Relaxed structures: Im-3m Li(110) on Pm-3m NdZn(110)

9 cells of Li(110) on 4 of NdZn(110), with [1-11] along [1-12]; the film is strained by −0.9% and −0.9% in the plane and +0.5% along its normal. The learned potential PET-MAD placed the film on the substrate, for up to three pairs of terminations. DFT then relaxed up to 6 Å on each side of the interface, with the rest of the substrate held and the rest of the film rigid, and the same atoms of each slab alone.

The interface (Li45Nd20Zn20), relaxed in r2SCAN+rVV10:
85
Lattice="7.3038 5.1646 0 -7.3038 5.1646 0 0 0 36" pbc="T T F"
Nd -3.651 5.149 6.51
Nd 0 5.149 6.51
Nd 3.652 5.149 6.51
Nd 0 10.313 6.51
Zn -1.822 2.565 6.794
Zn 1.83 2.565 6.794
Zn -1.822 7.73 6.794
Zn 1.83 7.73 6.794
Zn -5.471 5.169 9.056
Zn -1.819 5.169 9.056
Zn 1.833 5.169 9.056
Zn 5.485 5.169 9.056
Nd -3.653 2.583 9.353
Nd -0.001 2.583 9.353
Nd 3.651 2.583 9.353
Nd -0.001 7.747 9.353
Nd 0 0 11.935
Zn -1.826 2.582 11.935
Zn 1.826 2.582 11.935
Nd -3.652 5.165 11.935
Nd 0 5.165 11.935
Nd 3.652 5.165 11.935
Zn -1.826 7.747 11.935
Zn 1.826 7.747 11.935
Zn -5.483 5.168 14.43
Zn -1.831 5.175 14.409
Zn 1.836 5.177 14.424
Zn 5.477 5.17 14.427
Nd -3.643 2.586 14.544
Nd -0.018 7.761 14.527
Nd -0.006 2.583 14.554
Nd 3.659 2.595 14.552
Nd 0.008 5.156 16.94
Nd -0.012 0.025 17.036
Nd -3.665 5.165 16.971
Nd 3.671 5.192 17.029
Zn 1.767 7.745 17.098
Zn 1.869 2.592 17.165
Zn -1.833 2.659 17.31
Zn -1.808 7.729 17.274
Li 0.395 2.973 19.434
Li 0.235 7.286 19.392
Li -3.799 7.479 19.41
Li 2.981 8.171 19.457
Li -1.989 1.621 19.855
Li 5.668 4.038 19.868
Li -1.899 5.002 19.855
Li 2.377 5.151 19.974
Li -5.942 5.395 19.971
Li 1.896 2.639 22.161
Li -4.221 5.005 22.191
Li 0.824 5.523 22.217
Li -1.997 6.901 22.171
Li 0.531 8.507 22.203
Li -0.507 0.829 22.266
Li -1.344 3.623 22.292
Li 4.229 4.476 22.288
Li 3.42 7.199 22.282
Li -2.126 1.529 24.672
Li 0.309 3.25 24.672
Li -2.937 4.398 24.672
Li 2.744 4.972 24.672
Li -6.183 5.546 24.672
Li -0.503 6.12 24.672
Li -3.749 7.267 24.672
Li 1.932 7.841 24.672
Li -1.314 8.989 24.672
Li -0.507 0.948 27.097
Li 1.928 2.669 27.097
Li -1.318 3.817 27.097
Li 4.363 4.391 27.097
Li -4.564 4.965 27.097
Li 1.117 5.538 27.097
Li -2.13 6.686 27.097
Li 3.551 7.26 27.097
Li 0.305 8.408 27.097
Li -2.134 1.53 29.467
Li 0.3 3.252 29.467
Li -2.946 4.399 29.467
Li 2.735 4.973 29.467
Li -6.192 5.547 29.467
Li -0.511 6.121 29.467
Li -3.757 7.269 29.467
Li 1.924 7.842 29.467
Li -1.323 8.99 29.467

The strained slab of Im-3m Li(110) alone (Li45), relaxed in r2SCAN+rVV10:
45
Lattice="7.3038 5.1646 0 -7.3038 5.1646 0 0 0 23.04" pbc="T T F"
Li -2.115 1.541 6.728
Li 0.319 3.263 6.728
Li -2.927 4.41 6.728
Li 2.754 4.984 6.728
Li -6.173 5.558 6.728
Li -0.492 6.132 6.728
Li -3.739 7.28 6.728
Li 1.942 7.854 6.728
Li -1.304 9.001 6.728
Li -0.487 0.962 9.097
Li 1.948 2.683 9.097
Li -1.298 3.831 9.097
Li 4.383 4.405 9.097
Li -4.544 4.978 9.097
Li 1.136 5.552 9.097
Li -2.11 6.7 9.097
Li 3.571 7.274 9.097
Li 0.325 8.421 9.097
Li -2.107 1.539 11.517
Li 0.328 3.26 11.517
Li -2.918 4.408 11.517
Li 2.762 4.982 11.517
Li -6.164 5.556 11.517
Li -0.484 6.13 11.517
Li -3.73 7.277 11.517
Li 1.951 7.851 11.517
Li -1.295 8.999 11.517
Li -0.488 0.958 13.942
Li 1.947 2.679 13.942
Li -1.299 3.827 13.942
Li 4.381 4.401 13.942
Li -4.545 4.975 13.942
Li 1.135 5.549 13.942
Li -2.111 6.696 13.942
Li 3.57 7.27 13.942
Li 0.324 8.418 13.942
Li -2.115 1.54 16.312
Li 0.319 3.262 16.312
Li -2.927 4.409 16.312
Li 2.754 4.983 16.312
Li -6.173 5.557 16.312
Li -0.492 6.131 16.312
Li -3.738 7.279 16.312
Li 1.942 7.853 16.312
Li -1.304 9 16.312
